Relaxed structures from a DFT study of the reaction SiH4* → SiH3* + H* on Si-terminated C54-TiSi2(111) precovered with 8.8 Br per nm²

They can include metastable forms and reference structures, such as a clean host or a free molecule. Learned potentials proposed many of the starting structures, and made any amorphous part.

A slab (Br12Si48Ti24), relaxed in rev-vdW-DF2 with the first 30 atoms held:
84
Lattice="11.8869 0 0 -3.2621 11.4608 0 0 0 25" pbc="T T F"
Si 0.07 2.651 6
Si 6.014 2.651 6
Si 2.945 6.471 6
Si 8.889 6.471 6
Si -0.123 10.292 6
Si 5.82 10.292 6
Si 3.042 1.896 6.934
Si 8.986 1.896 6.934
Si -0.026 5.716 6.934
Si 5.917 5.716 6.934
Si 2.849 9.536 6.934
Si 8.792 9.536 6.934
Ti 5.072 0.384 7.256
Ti 11.016 0.384 7.256
Ti 2.004 4.204 7.256
Ti 7.947 4.204 7.256
Ti -1.065 8.024 7.256
Ti 4.879 8.024 7.256
Ti -0.968 3.448 8.19
Ti 4.975 3.448 8.19
Ti 1.907 7.269 8.19
Ti 7.85 7.269 8.19
Ti -1.162 11.089 8.19
Ti 4.782 11.089 8.19
Si 1.062 1.936 8.512
Si 7.005 1.936 8.512
Si 3.937 5.757 8.512
Si 9.88 5.757 8.512
Si 0.868 9.577 8.512
Si 6.812 9.577 8.512
Si 3.981 1.194 9.414
Si 9.928 1.175 9.431
Si 0.906 5.039 9.416
Si 6.872 5.011 9.434
Si -2.181 8.869 9.415
Si 3.792 8.891 9.473
Si 8.822 3.417 9.697
Si 2.852 3.479 9.691
Si 5.781 7.309 9.682
Si -0.172 7.362 9.7
Si 2.725 11.112 9.732
Si 8.676 11.095 9.664
Si -0.025 2.666 10.514
Si 5.665 10.275 10.495
Si -0.219 10.284 10.595
Si 5.926 2.623 10.698
Si 8.892 6.596 10.706
Si 3.021 6.665 10.683
Ti 1.987 1.109 11.064
Ti 7.953 1.135 11.146
Ti -1.052 4.96 11.085
Ti 4.878 4.953 11.066
Ti 7.708 8.833 11.073
Ti 1.821 8.864 11.144
Ti 11.04 0.429 11.816
Si 0.948 6.398 11.827
Ti 4.848 0.386 11.871
Ti 7.787 4.142 11.899
Si 6.822 6.432 11.909
Ti 4.851 8.116 11.945
Si 3.855 2.69 11.952
Ti -1.092 8.007 12.013
Si 9.936 2.622 12.07
Ti 1.768 4.04 12.078
Si -2.23 10.209 12.071
Si 3.535 10.347 12.643
Si 5.859 10.682 12.778
Si 9.412 5.709 13.033
Si 3.737 5.452 13.226
Si -0.202 10.672 13.209
Br 0.932 1.658 13.445
Si -0.538 4.047 13.406
Si 5.908 4.385 13.569
Br 0.985 7.982 13.67
Br 6.961 8.159 13.668
Br 8.105 2.326 13.776
Br 4.861 1.972 14.138
Br 3.944 7.379 14.457
Br -2.035 7.354 14.608
Br 2.411 4.341 14.809
Br 3.343 10.6 15.018
Br -0.642 10.688 15.497
Br -0.966 3.911 15.617
Br 6.376 4.919 15.73
